Relaxed structures from a DFT study of SiMe(OMe)3 adsorbed on hydroxylated α-Al2O3(0001), with 15.3 bridging OH per nm²

They can include metastable forms and reference structures, such as a clean host or a free molecule. Learned potentials proposed many of the starting structures, and made any amorphous part.

The free adsorbate (C4H12O3Si), relaxed in r2SCAN+rVV10:
20
C4H12O3Si
Si -0.032 0.17 -0.367
C 0.099 -0.532 -2.069
H -0.664 -1.293 -2.244
H -0.037 0.25 -2.818
H 1.075 -0.993 -2.232
C 2.436 1.055 0.247
O 1.073 1.322 -0.044
H 2.948 0.623 -0.619
H 2.53 0.369 1.092
H 2.919 1.999 0.497
C -1.933 1.548 0.911
O -1.508 0.849 -0.251
H -1.371 2.478 1.03
H -1.8 0.94 1.812
H -2.991 1.782 0.797
C -0.583 -2.158 0.849
O 0.198 -0.977 0.783
H -0.357 -2.665 1.786
H -0.347 -2.835 0.021
H -1.654 -1.932 0.822

A slab (Al49C4H33O87Si), relaxed in r2SCAN+rVV10 with the first 35 atoms held:
174
Lattice="12.5758 0 0 -6.2879 10.891 0 0 0 28" pbc="T T F"
Al 0.001 0 5
Al 8.085 1.556 5
Al 3.594 3.112 5
Al -0.897 4.668 5
Al 7.187 6.224 5
Al 2.696 7.78 5
Al -1.796 9.335 5
O 11.002 0.59 5.137
O 1.299 1.069 5.137
O 3.871 1.453 5.137
O 6.511 2.146 5.137
O 9.383 2.625 5.137
O -0.621 3.009 5.137
O 2.019 3.702 5.137
O 4.892 4.181 5.137
O 7.464 4.565 5.137
O -2.472 5.258 5.137
O 0.401 5.737 5.137
O 2.972 6.121 5.137
O 5.612 6.814 5.137
O -4.091 7.293 5.137
O -1.519 7.677 5.137
O 1.121 8.369 5.137
O 3.994 8.848 5.137
O 6.565 9.233 5.137
O -3.37 9.925 5.137
O -0.498 10.404 5.137
O 2.074 10.789 5.137
Al 5.391 1.038 6.002
Al 0.899 2.594 6.002
Al 8.984 4.149 6.002
Al 4.492 5.705 6.002
Al 0.001 7.261 6.002
Al -4.49 8.817 6.002
Al 3.594 10.373 6.002
Al 2.696 0.52 6.281
Al 10.78 2.075 6.281
Al 6.288 3.631 6.281
Al 1.798 5.187 6.281
Al -2.695 6.742 6.281
Al 5.391 8.298 6.282
Al 0.899 9.854 6.28
O 4.276 0.064 7.278
O 6.79 0.559 7.277
O 9.598 0.933 7.279
O -0.217 1.622 7.28
O 2.295 2.116 7.276
O 5.107 2.489 7.277
O 7.869 3.178 7.281
O 10.382 3.671 7.279
O 0.614 4.046 7.278
O 3.377 4.733 7.28
O 5.891 5.226 7.279
O 8.699 5.601 7.281
O -1.115 6.289 7.281
O 1.399 6.783 7.279
O 4.209 7.157 7.279
O 6.97 7.844 7.282
O -3.092 8.337 7.278
O -0.283 8.712 7.279
O 2.479 9.4 7.281
O 4.993 9.895 7.279
O -4.775 10.267 7.279
Al 8.085 1.555 8.149
Al -0.897 4.667 8.149
Al -1.796 9.335 8.147
Al 0.003 0 8.152
Al 3.594 3.11 8.153
Al 7.186 6.221 8.155
Al 2.698 7.778 8.15
Al 5.386 1.042 8.611
Al 0.898 2.594 8.611
Al 8.978 4.151 8.613
Al 4.49 5.702 8.613
Al -0.001 7.263 8.61
Al -4.494 8.816 8.612
Al 3.593 10.374 8.611
O 3.86 1.673 9.448
O 8.363 0.121 9.465
O 11.186 0.477 9.47
O 1.108 0.961 9.461
O 6.7 2.033 9.465
O 9.201 2.521 9.467
O -0.62 3.234 9.466
O 2.2 3.592 9.466
O 4.702 4.072 9.466
O 7.46 4.787 9.469
O -2.289 5.146 9.47
O 0.214 5.635 9.467
O 2.971 6.345 9.465
O 5.796 6.702 9.469
O 8.299 7.188 9.47
O -1.521 7.9 9.463
O 1.305 8.258 9.469
O 3.807 8.745 9.468
O 6.565 9.455 9.467
O -3.188 9.81 9.468
O -0.682 10.3 9.463
Al 2.693 0.52 10.385
Al 10.785 2.074 10.384
Al 6.281 3.627 10.4
Al 1.8 5.184 10.383
Al -2.695 6.742 10.387
Al 5.392 8.296 10.388
Al 0.901 9.856 10.382
Al 12.557 0.019 10.724
Al 8.067 1.579 10.717
Al 3.572 3.121 10.728
Al -0.921 4.689 10.719
Al 7.163 6.24 10.729
Al 2.673 7.801 10.721
Al -1.816 9.355 10.713
O 5.116 2.658 11.54
O 6.944 0.448 11.617
H 4.821 0.617 11.615
O 9.607 1.099 11.57
O -0.418 1.544 11.63
O 2.434 1.995 11.582
H 0.343 2.15 11.644
O 7.67 3.101 11.628
O -2.04 3.554 11.615
H 8.416 3.724 11.642
O 0.617 4.221 11.58
O 3.17 4.652 11.628
O 6.027 5.117 11.601
H 3.938 5.249 11.645
O 8.708 5.768 11.572
O -1.318 6.211 11.63
O 1.553 6.667 11.617
H -0.565 6.825 11.645
O 4.213 7.328 11.571
O 6.764 7.764 11.633
O -2.934 8.226 11.618
O -0.274 8.882 11.566
O 2.273 9.324 11.631
O 5.144 9.779 11.615
H 3.029 9.936 11.648
O -4.768 10.439 11.582
O -2.212 10.882 11.61
H 7.515 8.381 11.658
H 7.364 0.14 12.424
H -1.62 3.26 12.427
H 1.981 6.377 12.426
H -2.521 7.923 12.431
H 5.555 9.49 12.434
H 9.782 1.365 12.472
H 2.727 1.737 12.465
H 5.301 2.642 12.486
H 0.749 4.555 12.467
H 6.337 4.817 12.457
H 8.867 6.033 12.477
H 4.38 7.598 12.473
H -0.102 9.136 12.472
H -4.608 10.746 12.476
H -2.002 10.084 13.733
H 2.734 3.668 13.825
H 7.458 2.454 13.887
O 5.497 2.093 14.311
O 2.896 1.676 14.397
H 1.267 2.91 14.485
C 2.35 2.988 14.589
C 6.869 2.03 14.701
C -1.804 10.29 14.789
H 7.185 0.994 14.87
Si 4.328 1.217 15.045
H -0.805 9.931 15.048
H -2.525 9.736 15.393
H 7.023 2.596 15.623
H 2.594 3.367 15.585
O 4.415 1.644 16.626
H 2.525 1.114 17.33
C 3.581 1.066 17.616
H 3.846 0.02 17.796
H 3.716 1.624 18.543

A slab (Al49C4H33O87Si), relaxed in r2SCAN+rVV10 with the first 35 atoms held:
174
Lattice="12.5758 0 0 -6.2879 10.891 0 0 0 28" pbc="T T F"
Al 0.001 0 5
Al 8.085 1.556 5
Al 3.594 3.112 5
Al -0.897 4.668 5
Al 7.187 6.224 5
Al 2.696 7.78 5
Al -1.796 9.335 5
O 11.002 0.59 5.137
O 1.299 1.069 5.137
O 3.871 1.453 5.137
O 6.511 2.146 5.137
O 9.383 2.625 5.137
O -0.621 3.009 5.137
O 2.019 3.702 5.137
O 4.892 4.181 5.137
O 7.464 4.565 5.137
O -2.472 5.258 5.137
O 0.401 5.737 5.137
O 2.972 6.121 5.137
O 5.612 6.814 5.137
O -4.091 7.293 5.137
O -1.519 7.677 5.137
O 1.121 8.369 5.137
O 3.994 8.848 5.137
O 6.565 9.233 5.137
O -3.37 9.925 5.137
O -0.498 10.404 5.137
O 2.074 10.789 5.137
Al 5.391 1.038 6.002
Al 0.899 2.594 6.002
Al 8.984 4.149 6.002
Al 4.492 5.705 6.002
Al 0.001 7.261 6.002
Al -4.49 8.817 6.002
Al 3.594 10.373 6.002
Al 2.694 0.52 6.28
Al 10.781 2.075 6.281
Al 6.289 3.63 6.281
Al 1.796 5.188 6.282
Al -2.693 6.741 6.28
Al 5.391 8.298 6.281
Al 0.9 9.854 6.28
O 4.273 0.068 7.28
O 6.789 0.558 7.275
O 9.601 0.931 7.279
O -0.217 1.622 7.279
O 2.295 2.117 7.278
O 5.106 2.488 7.279
O 7.872 3.174 7.281
O 10.385 3.671 7.279
O 0.613 4.047 7.279
O 3.377 4.734 7.279
O 5.892 5.225 7.275
O 8.701 5.599 7.281
O -1.117 6.293 7.282
O 1.398 6.785 7.278
O 4.21 7.156 7.278
O 6.973 7.841 7.281
O -3.093 8.339 7.28
O -0.286 8.714 7.279
O 2.481 9.4 7.281
O 4.995 9.892 7.279
O -4.776 10.267 7.281
Al 8.088 1.55 8.148
Al 7.188 6.217 8.148
Al -1.798 9.339 8.145
Al 0.001 0.002 8.153
Al 3.591 3.114 8.152
Al -0.896 4.67 8.158
Al 2.697 7.777 8.154
Al 5.384 1.046 8.609
Al 0.898 2.6 8.61
Al 8.989 4.141 8.613
Al 4.488 5.703 8.608
Al -0.003 7.269 8.613
Al -4.491 8.814 8.609
Al 3.596 10.367 8.612
O 8.366 0.118 9.463
O 11.193 0.46 9.47
O 1.101 0.964 9.467
O 3.855 1.687 9.456
O 6.704 2.027 9.462
O 9.211 2.513 9.469
O -0.614 3.225 9.471
O 2.199 3.606 9.467
O 4.712 4.071 9.455
O 7.464 4.774 9.463
O -2.283 5.136 9.47
O 0.207 5.64 9.461
O 2.973 6.355 9.455
O 5.801 6.687 9.465
O 8.3 7.183 9.474
O -1.529 7.913 9.471
O 1.305 8.267 9.466
O 3.813 8.742 9.472
O 6.567 9.431 9.47
O -3.195 9.822 9.473
O -0.681 10.305 9.458
Al 2.681 0.557 10.389
Al 10.804 2.061 10.388
Al 6.286 3.606 10.394
Al 1.797 5.221 10.39
Al -2.688 6.735 10.372
Al 5.394 8.27 10.39
Al 0.902 9.857 10.386
Al 8.081 1.571 10.716
Al 3.588 3.156 10.723
Al -0.892 4.683 10.741
Al 7.161 6.194 10.718
Al 2.679 7.809 10.732
Al -1.813 9.386 10.704
Al 6.279 10.852 10.727
O 5.111 2.645 11.543
O 4.073 0.033 11.586
O 6.947 0.453 11.611
H 4.816 0.661 11.601
O 9.619 1.088 11.566
O -0.433 1.475 11.642
O 2.375 2.088 11.591
O 7.681 3.092 11.621
O -2.007 3.54 11.626
H 8.428 3.714 11.626
O 0.649 4.34 11.636
O 3.192 4.687 11.599
O 6.029 5.083 11.595
H 3.943 5.304 11.625
O 8.721 5.77 11.556
O -1.333 6.232 11.61
O 1.523 6.706 11.576
H -0.564 6.828 11.644
O 4.218 7.308 11.565
O 6.759 7.701 11.649
O -2.988 8.289 11.631
O -0.294 8.901 11.573
O 2.274 9.332 11.632
O 5.163 9.732 11.619
H 3.021 9.955 11.649
O -4.745 10.565 11.627
H 0.42 1.921 11.708
H 7.593 8.186 11.657
H 1.063 3.484 11.791
H -4.309 9.755 11.905
H 7.341 0.158 12.436
H -1.591 3.273 12.45
H 1.756 6.34 12.431
H -2.587 7.979 12.448
H 9.803 1.341 12.47
H 2.617 1.773 12.475
H 5.297 2.691 12.49
H 6.321 4.794 12.461
H 8.913 5.941 12.477
H 4.379 7.556 12.475
H -0.12 9.149 12.48
H 5.557 9.482 12.458
H 2.741 3.944 13.789
H -1.985 10.357 13.757
H 7.55 2.599 13.917
O 5.571 2.337 14.328
O 2.96 1.973 14.408
H 1.325 3.199 14.557
C 2.411 3.286 14.595
C 6.934 2.252 14.747
C -1.779 10.564 14.811
H 7.21 1.22 14.991
Si 4.373 1.493 15.065
H -0.785 10.191 15.07
H -2.507 10.022 15.419
H 7.094 2.872 15.631
H 2.707 3.697 15.564
O 4.471 1.926 16.643
H 2.55 1.47 17.316
C 3.598 1.395 17.626
H 3.827 0.344 17.832
H 3.732 1.966 18.545

A slab (Al49C4H33O87Si), relaxed in r2SCAN+rVV10 with the first 35 atoms held:
174
Lattice="12.5758 0 0 -6.2879 10.891 0 0 0 28" pbc="T T F"
Al 0.001 0 5
Al 8.085 1.556 5
Al 3.594 3.112 5
Al -0.897 4.668 5
Al 7.187 6.224 5
Al 2.696 7.78 5
Al -1.796 9.335 5
O 11.002 0.59 5.137
O 1.299 1.069 5.137
O 3.871 1.453 5.137
O 6.511 2.146 5.137
O 9.383 2.625 5.137
O -0.621 3.009 5.137
O 2.019 3.702 5.137
O 4.892 4.181 5.137
O 7.464 4.565 5.137
O -2.472 5.258 5.137
O 0.401 5.737 5.137
O 2.972 6.121 5.137
O 5.612 6.814 5.137
O -4.091 7.293 5.137
O -1.519 7.677 5.137
O 1.121 8.369 5.137
O 3.994 8.848 5.137
O 6.565 9.233 5.137
O -3.37 9.925 5.137
O -0.498 10.404 5.137
O 2.074 10.789 5.137
Al 5.391 1.038 6.002
Al 0.899 2.594 6.002
Al 8.984 4.149 6.002
Al 4.492 5.705 6.002
Al 0.001 7.261 6.002
Al -4.49 8.817 6.002
Al 3.594 10.373 6.002
Al 2.696 0.519 6.281
Al 10.78 2.075 6.281
Al 6.289 3.631 6.28
Al 1.797 5.188 6.281
Al -2.694 6.743 6.282
Al 5.39 8.298 6.281
Al 0.899 9.854 6.281
O 4.275 0.064 7.284
O 6.789 0.558 7.279
O 9.598 0.933 7.279
O -0.216 1.622 7.281
O 2.298 2.115 7.279
O 5.106 2.487 7.279
O 7.868 3.176 7.28
O 10.382 3.672 7.28
O 0.614 4.045 7.28
O 3.376 4.732 7.279
O 5.89 5.225 7.274
O 8.7 5.601 7.278
O -1.116 6.289 7.283
O 1.397 6.783 7.279
O 4.206 7.156 7.277
O 6.972 7.847 7.277
O -3.091 8.34 7.279
O -0.283 8.712 7.281
O 2.478 9.4 7.281
O 4.992 9.894 7.279
O -4.773 10.269 7.28
Al 3.596 3.111 8.15
Al 7.186 6.223 8.147
Al 8.086 1.555 8.15
Al -0.897 4.667 8.152
Al 2.695 7.777 8.155
Al -1.794 9.332 8.155
Al -6.285 10.89 8.151
Al 5.388 1.037 8.613
Al 0.896 2.594 8.611
Al 8.979 4.151 8.612
Al 4.489 5.706 8.609
Al -0.003 7.263 8.614
Al -4.493 8.816 8.611
Al 3.59 10.373 8.611
O 5.801 6.705 9.445
O 8.361 0.122 9.464
O 11.186 0.48 9.467
O 1.113 0.967 9.469
O 3.869 1.674 9.468
O 6.691 2.033 9.47
O 9.198 2.52 9.464
O -0.623 3.233 9.465
O 2.201 3.587 9.47
O 4.701 4.072 9.459
O 7.462 4.788 9.459
O -2.294 5.144 9.478
O 0.212 5.632 9.467
O 2.968 6.341 9.46
O 8.302 7.189 9.464
O -1.522 7.899 9.469
O 1.305 8.254 9.475
O 3.803 8.742 9.464
O 6.565 9.46 9.461
O -3.189 9.81 9.479
O -0.684 10.299 9.47
Al 2.696 0.516 10.388
Al 10.78 2.074 10.384
Al 6.286 3.634 10.39
Al 1.798 5.185 10.38
Al -2.702 6.738 10.398
Al 5.389 8.296 10.375
Al 0.904 9.852 10.386
Al 12.551 0.017 10.721
Al 8.062 1.58 10.72
Al 3.572 3.128 10.72
Al -0.921 4.688 10.724
Al 7.159 6.239 10.713
Al 2.684 7.798 10.736
Al -1.815 9.354 10.727
O 4.232 7.326 11.545
O 6.946 0.444 11.618
O 9.604 1.104 11.569
O -0.421 1.541 11.632
O 2.453 1.997 11.622
H 0.331 2.158 11.649
O 5.109 2.662 11.584
O 7.66 3.102 11.616
O -2.04 3.553 11.617
O 0.624 4.212 11.571
O 3.18 4.657 11.624
O 6.016 5.117 11.573
H 3.945 5.259 11.6
O 8.689 5.787 11.595
O -1.313 6.21 11.633
O 1.558 6.662 11.619
H -0.558 6.822 11.642
O 6.756 7.77 11.604
O -2.925 8.218 11.634
H 7.504 8.388 11.632
O -0.271 8.88 11.573
O 2.275 9.323 11.633
O 5.129 9.783 11.595
O -4.773 10.439 11.582
O -2.217 10.876 11.635
H 4.824 0.601 11.657
H 8.396 3.736 11.653
H 3.041 9.922 11.652
H 7.371 0.138 12.423
H 2.889 1.704 12.427
H -1.622 3.259 12.43
H 1.978 6.36 12.427
H -2.477 7.877 12.414
H 5.472 9.467 12.434
H 9.778 1.373 12.47
H 5.268 2.983 12.473
H 0.776 4.5 12.471
H 6.313 4.878 12.46
H 8.736 6.138 12.489
H 4.547 7.364 12.451
H -0.11 9.156 12.475
H -4.647 10.787 12.465
H -4.118 8.806 13.703
H 7.578 2.873 14.11
H 3.583 5.454 14.055
H 8.658 4.255 14.319
O 6.614 4.658 14.339
O 5.105 6.834 14.354
O 7.753 7.019 14.411
H 3.083 7.127 14.418
C -4.718 8.436 14.533
H 6.873 8.91 14.485
C 7.719 3.805 14.652
C 3.801 6.34 14.659
Si 6.474 6.171 14.952
H -4.239 8.696 15.481
H 7.763 3.615 15.729
H 3.703 6.095 15.721
C 6.43 6.131 16.805
H 5.622 5.503 17.186
H 7.368 5.742 17.206
H 6.291 7.136 17.21

A slab (Al49C4H33O87Si), relaxed in r2SCAN+rVV10 with the first 35 atoms held:
174
Lattice="12.5758 0 0 -6.2879 10.891 0 0 0 28" pbc="T T F"
Al 0.001 0 5
Al 8.085 1.556 5
Al 3.594 3.112 5
Al -0.897 4.668 5
Al 7.187 6.224 5
Al 2.696 7.78 5
Al -1.796 9.335 5
O 11.002 0.59 5.137
O 1.299 1.069 5.137
O 3.871 1.453 5.137
O 6.511 2.146 5.137
O 9.383 2.625 5.137
O -0.621 3.009 5.137
O 2.019 3.702 5.137
O 4.892 4.181 5.137
O 7.464 4.565 5.137
O -2.472 5.258 5.137
O 0.401 5.737 5.137
O 2.972 6.121 5.137
O 5.612 6.814 5.137
O -4.091 7.293 5.137
O -1.519 7.677 5.137
O 1.121 8.369 5.137
O 3.994 8.848 5.137
O 6.565 9.233 5.137
O -3.37 9.925 5.137
O -0.498 10.404 5.137
O 2.074 10.789 5.137
Al 5.391 1.038 6.002
Al 0.899 2.594 6.002
Al 8.984 4.149 6.002
Al 4.492 5.705 6.002
Al 0.001 7.261 6.002
Al -4.49 8.817 6.002
Al 3.594 10.373 6.002
Al 2.696 0.519 6.281
Al 10.78 2.075 6.281
Al 6.289 3.631 6.282
Al 1.797 5.187 6.28
Al -2.695 6.742 6.282
Al 5.391 8.298 6.281
Al 0.899 9.854 6.28
O 4.275 0.065 7.28
O 6.789 0.559 7.278
O 9.598 0.933 7.278
O -0.217 1.622 7.28
O 2.297 2.115 7.276
O 5.107 2.488 7.278
O 7.868 3.177 7.282
O 10.381 3.671 7.279
O 0.614 4.045 7.277
O 3.377 4.734 7.278
O 5.891 5.227 7.278
O 8.699 5.601 7.281
O -1.115 6.289 7.281
O 1.399 6.783 7.278
O 4.209 7.157 7.279
O 6.971 7.845 7.282
O -3.092 8.338 7.28
O -0.283 8.712 7.279
O 2.479 9.4 7.28
O 4.993 9.894 7.279
O -4.774 10.267 7.279
Al 3.594 3.111 8.15
Al -0.897 4.666 8.15
Al 2.698 7.777 8.149
Al 0.004 0 8.151
Al 8.086 1.554 8.15
Al 7.187 6.222 8.155
Al -1.796 9.335 8.151
Al 5.386 1.04 8.612
Al 0.897 2.593 8.611
Al 8.977 4.151 8.614
Al 4.49 5.704 8.611
Al -0.002 7.263 8.61
Al -4.493 8.818 8.614
Al 3.593 10.373 8.61
O 8.364 0.121 9.461
O 11.186 0.478 9.468
O 1.11 0.961 9.463
O 3.864 1.674 9.459
O 6.694 2.032 9.473
O 9.198 2.521 9.466
O -0.621 3.234 9.464
O 2.201 3.593 9.462
O 4.704 4.073 9.46
O 7.459 4.787 9.47
O -2.289 5.146 9.47
O 0.213 5.634 9.466
O 2.97 6.346 9.462
O 5.796 6.701 9.47
O 8.298 7.188 9.47
O -1.52 7.901 9.465
O 1.306 8.258 9.467
O 3.808 8.744 9.466
O 6.565 9.455 9.467
O -3.189 9.813 9.475
O -0.682 10.3 9.463
Al 2.693 0.521 10.399
Al 10.784 2.074 10.384
Al 6.281 3.626 10.401
Al 1.798 5.184 10.381
Al -2.695 6.743 10.387
Al 5.392 8.295 10.387
Al 0.902 9.854 10.378
Al 12.554 0.019 10.72
Al 8.066 1.579 10.719
Al 3.571 3.12 10.717
Al -0.921 4.689 10.72
Al 7.163 6.239 10.73
Al 2.674 7.799 10.72
Al -1.815 9.359 10.72
O 6.955 0.437 11.616
H 4.806 0.631 11.648
O 9.608 1.099 11.568
O -0.42 1.543 11.627
O 2.433 2.004 11.591
H 0.341 2.149 11.644
O 5.108 2.66 11.568
O 7.668 3.098 11.631
O -2.039 3.554 11.614
H 8.414 3.721 11.648
O 0.62 4.22 11.575
O 3.178 4.657 11.611
O 6.027 5.113 11.606
H 3.938 5.264 11.623
O 8.708 5.768 11.57
O -1.319 6.212 11.63
O 1.549 6.668 11.61
H -0.564 6.825 11.644
O 4.213 7.323 11.569
O 6.763 7.763 11.634
O -2.934 8.226 11.62
O -0.272 8.879 11.566
O 2.277 9.321 11.629
O 5.141 9.777 11.612
H 3.036 9.93 11.644
O -4.775 10.442 11.588
O -2.212 10.879 11.622
H 7.516 8.378 11.661
H 7.399 0.117 12.405
H -1.624 3.261 12.428
H 1.947 6.391 12.439
H -2.516 7.915 12.427
H 5.55 9.49 12.432
H 9.785 1.366 12.469
H 2.712 1.776 12.488
H 5.21 2.916 12.491
H 0.756 4.515 12.476
H 6.34 4.829 12.468
H 8.87 6.023 12.478
H 4.38 7.589 12.473
H -0.099 9.148 12.468
H -4.641 10.776 12.476
H 2.808 4.418 13.758
H 7.126 2.239 13.875
H -2.735 10.412 13.894
H 5.918 0.978 14.166
O 3.038 1.438 14.414
O 5.297 2.95 14.445
C 6.307 1.936 14.526
C 3.156 0.056 14.759
C 2.844 4.225 14.837
H -4.125 10.564 15.007
Si 3.813 2.693 15.115
H 1.829 4.118 15.225
H 3.314 5.084 15.32
H 6.655 1.824 15.557
H -2.483 10.809 15.626
O 4.015 2.255 16.682
H 5.621 3.516 17.125
C 4.747 3.054 17.598
H 4.115 3.846 18.01
H 5.087 2.417 18.415

A slab (Al49C4H33O87Si), relaxed in r2SCAN+rVV10 with the first 35 atoms held:
174
Lattice="12.5758 0 0 -6.2879 10.891 0 0 0 28" pbc="T T F"
Al 0.001 0 5
Al 8.085 1.556 5
Al 3.594 3.112 5
Al -0.897 4.668 5
Al 7.187 6.224 5
Al 2.696 7.78 5
Al -1.796 9.335 5
O 11.002 0.59 5.137
O 1.299 1.069 5.137
O 3.871 1.453 5.137
O 6.511 2.146 5.137
O 9.383 2.625 5.137
O -0.621 3.009 5.137
O 2.019 3.702 5.137
O 4.892 4.181 5.137
O 7.464 4.565 5.137
O -2.472 5.258 5.137
O 0.401 5.737 5.137
O 2.972 6.121 5.137
O 5.612 6.814 5.137
O -4.091 7.293 5.137
O -1.519 7.677 5.137
O 1.121 8.369 5.137
O 3.994 8.848 5.137
O 6.565 9.233 5.137
O -3.37 9.925 5.137
O -0.498 10.404 5.137
O 2.074 10.789 5.137
Al 5.391 1.038 6.002
Al 0.899 2.594 6.002
Al 8.984 4.149 6.002
Al 4.492 5.705 6.002
Al 0.001 7.261 6.002
Al -4.49 8.817 6.002
Al 3.594 10.373 6.002
Al 2.696 0.52 6.281
Al 10.78 2.075 6.281
Al 6.288 3.631 6.281
Al 1.798 5.187 6.281
Al -2.694 6.743 6.281
Al 5.391 8.298 6.282
Al 0.899 9.854 6.28
O 4.276 0.064 7.278
O 6.79 0.559 7.277
O 9.598 0.933 7.279
O -0.217 1.622 7.281
O 2.296 2.116 7.276
O 5.107 2.489 7.278
O 7.869 3.178 7.281
O 10.383 3.671 7.279
O 0.614 4.046 7.278
O 3.377 4.733 7.28
O 5.891 5.227 7.279
O 8.7 5.601 7.281
O -1.114 6.289 7.281
O 1.4 6.783 7.279
O 4.209 7.157 7.279
O 6.971 7.845 7.282
O -3.092 8.338 7.278
O -0.283 8.712 7.279
O 2.479 9.401 7.281
O 4.993 9.895 7.279
O -4.774 10.267 7.279
Al 8.085 1.555 8.149
Al -0.896 4.667 8.149
Al -1.796 9.335 8.148
Al 0.003 0 8.152
Al 3.594 3.11 8.153
Al 7.187 6.222 8.154
Al 2.698 7.778 8.15
Al 5.387 1.041 8.611
Al 0.899 2.594 8.611
Al 8.979 4.151 8.612
Al 4.49 5.703 8.613
Al -0.001 7.263 8.61
Al -4.493 8.817 8.612
Al 3.593 10.374 8.611
O 3.862 1.673 9.45
O 8.363 0.121 9.465
O 11.187 0.478 9.47
O 1.109 0.962 9.462
O 6.7 2.033 9.465
O 9.201 2.521 9.466
O -0.619 3.235 9.465
O 2.201 3.593 9.467
O 4.702 4.073 9.465
O 7.461 4.788 9.468
O -2.288 5.146 9.47
O 0.215 5.635 9.466
O 2.972 6.346 9.465
O 5.796 6.702 9.47
O 8.299 7.188 9.47
O -1.52 7.9 9.464
O 1.306 8.258 9.469
O 3.808 8.746 9.468
O 6.566 9.455 9.467
O -3.187 9.811 9.468
O -0.681 10.3 9.463
Al 2.694 0.521 10.388
Al 10.786 2.074 10.383
Al 6.281 3.627 10.397
Al 1.801 5.184 10.383
Al -2.694 6.743 10.387
Al 5.393 8.297 10.388
Al 0.901 9.856 10.382
Al 12.559 0.02 10.724
Al 8.068 1.579 10.717
Al 3.573 3.122 10.729
Al -0.92 4.69 10.718
Al 7.164 6.241 10.728
Al 2.674 7.802 10.721
Al -1.816 9.356 10.715
O 5.118 2.657 11.542
O 6.947 0.449 11.62
H 4.82 0.618 11.617
O 9.609 1.1 11.568
O -0.416 1.545 11.63
O 2.438 1.995 11.588
H 0.346 2.151 11.642
O 7.673 3.104 11.623
O -2.039 3.555 11.614
H 8.42 3.728 11.634
O 0.618 4.223 11.581
O 3.172 4.654 11.629
O 6.027 5.116 11.601
H 3.94 5.252 11.642
O 8.708 5.768 11.571
O -1.318 6.211 11.63
O 1.555 6.667 11.618
H -0.566 6.827 11.646
O 4.213 7.329 11.572
O 6.765 7.765 11.633
O -2.935 8.226 11.617
O -0.273 8.882 11.566
O 2.274 9.325 11.631
O 5.146 9.78 11.616
H 3.031 9.935 11.646
O -4.767 10.439 11.582
O -2.211 10.881 11.612
H 7.516 8.382 11.657
H 7.37 0.135 12.423
H -1.619 3.26 12.425
H 1.986 6.374 12.424
H -2.526 7.927 12.433
H 5.558 9.491 12.434
H 9.791 1.357 12.471
H 2.755 1.741 12.464
H 5.299 2.67 12.488
H 0.751 4.563 12.466
H 6.343 4.814 12.455
H 8.869 6.034 12.476
H 4.378 7.605 12.473
H -0.101 9.132 12.473
H -4.602 10.742 12.476
H 7.504 2.496 13.825
H -1.902 10.139 13.792
H 2.84 3.754 14.009
H 1.313 2.879 14.229
O 5.546 2.21 14.324
O 2.979 1.711 14.381
C 2.339 2.972 14.587
C 6.929 2.112 14.669
C -1.666 10.373 14.834
H 7.219 1.073 14.859
Si 4.403 1.289 15.071
H -0.646 10.053 15.057
H -2.339 9.815 15.487
H 7.141 2.699 15.567
H 2.324 3.231 15.649
H 4.972 3.635 16.489
O 4.439 1.621 16.672
C 4.706 2.89 17.245
H 3.824 3.24 17.787
H 5.533 2.797 17.952

The free adsorbate (C4H12O3Si), relaxed in r2SCAN+rVV10:
20
C4H12O3Si
Si -0.022 -0.224 -0.334
C 0.104 -2.044 -0.609
H -0.673 -2.585 -0.065
H -0.007 -2.281 -1.668
H 1.071 -2.426 -0.275
C 2.473 0.706 -0.72
O 1.116 0.634 -1.124
H 2.961 -0.271 -0.796
H 2.559 1.065 0.309
H 2.987 1.401 -1.384
C -1.897 1.598 -0.897
O -1.48 0.239 -0.894
H -1.322 2.177 -1.624
H -1.775 2.054 0.091
H -2.951 1.626 -1.171
C -0.665 -0.359 2.267
O 0.167 0.169 1.248
H -0.462 0.186 3.189
H -0.458 -1.42 2.438
H -1.725 -0.245 2.019
